Relaxed crystal structures

NaSnCl3 (R3m), relaxed in r2SCAN:
{"group": "R3m", "cell": {"a": 7.52, "c": 10.177}, "sites": [["Na", "3a", 0, 0, 0], ["Sn", "3a", 0, 0, 0.3495], ["Cl", "9b", 0.1793, 0.8207, 0.8632]]}

RbSnCl3 (R3m), relaxed in r2SCAN:
{"group": "R3m", "cell": {"a": 8.103, "c": 9.309}, "sites": [["Rb", "3a", 0, 0, 0], ["Sn", "3a", 0, 0, 0.4665], ["Cl", "9b", 0.1499, 0.8501, 0.2994]]}

RbEuCl3 (Pnma), relaxed in r2SCAN:
{"group": "Pnma", "cell": {"a": 7.958, "b": 10.929, "c": 7.592}, "sites": [["Rb", "4c", 0.0673, 0.25, 0.9778], ["Eu", "4b", 0, 0, 0.5], ["Cl", "4c", 0.4681, 0.25, 0.1015], ["Cl", "8d", 0.2982, 0.0529, 0.6975]]}

RbBaCl3 (R-3), relaxed in r2SCAN:
{"group": "R-3", "cell": {"a": 8.076, "c": 21.041}, "sites": [["Rb", "6c", 0, 0, 0.3604], ["Ba", "6c", 0, 0, 0.1493], ["Cl", "18f", 0.2997, 0.0227, 0.2459]]}

RbSnCl3 (R3m), relaxed in r2SCAN:
{"group": "R3m", "cell": {"a": 8.686, "c": 11.939}, "sites": [["Rb", "3a", 0, 0, 0], ["Sn", "3a", 0, 0, 0.34], ["Cl", "9b", 0.1966, 0.8034, 0.8862]]}

RbSnCl3 (P213), relaxed in r2SCAN:
{"group": "P2_13", "cell": {"a": 9.102}, "sites": [["Rb", "4a", 0.0798, 0.0798, 0.0798], ["Sn", "4a", 0.3717, 0.3717, 0.3717], ["Cl", "12b", 0.2746, 0.5925, 0.5142]]}

RbSnCl3 (Pnma), no spin, relaxed in r2SCAN:
{"group": "Pnma", "cell": {"a": 8.467, "b": 9.946, "c": 8.169}, "sites": [["Rb", "4b", 0, 0, 0.5], ["Sn", "4c", -0.0299, 0.25, 0.9883], ["Cl", "4c", 0.1238, 0.25, 0.2505], ["Cl", "8d", 0.1492, 0.0726, 0.8583]]}

RbHgCl3 (R-3c), relaxed in r2SCAN:
{"group": "R-3c", "cell": {"a": 7.916, "c": 20.956}, "sites": [["Rb", "6b", 0, 0, 0], ["Hg", "6a", 0, 0, 0.25], ["Cl", "18e", 0.3067, 0, 0.25]]}

TlGeCl3 (R3m), relaxed in r2SCAN:
{"group": "R3m", "cell": {"a": 8.764, "c": 9.96}, "sites": [["Tl", "3a", 0, 0, 0], ["Ge", "3a", 0, 0, 0.3788], ["Cl", "9b", 0.2046, 0.7954, 0.9168]]}

TlGeCl3 (P63), relaxed in r2SCAN:
{"group": "P6_3", "cell": {"a": 7.046, "c": 7.324}, "sites": [["Tl", "2b", "1/3", "2/3", 0], ["Ge", "2b", "1/3", "2/3", 0.529], ["Cl", "6c", 0.6495, 0.7724, 0.3633]]}

TlGeCl3 (P63mc), no spin, relaxed in r2SCAN:
{"group": "P6_3mc", "cell": {"a": 8.455, "c": 7.774}, "sites": [["Tl", "2b", "1/3", "2/3", 0], ["Ge", "2b", "1/3", "2/3", 0.4921], ["Cl", "6c", 0.467, 0.533, 0.3296]]}

InSnCl3 (P63mc), relaxed in r2SCAN:
{"group": "P6_3mc", "cell": {"a": 8.529, "c": 7.831}, "sites": [["In", "2b", "1/3", "2/3", 0], ["Sn", "2b", "1/3", "2/3", 0.4898], ["Cl", "6c", 0.4722, 0.5278, 0.3014]]}
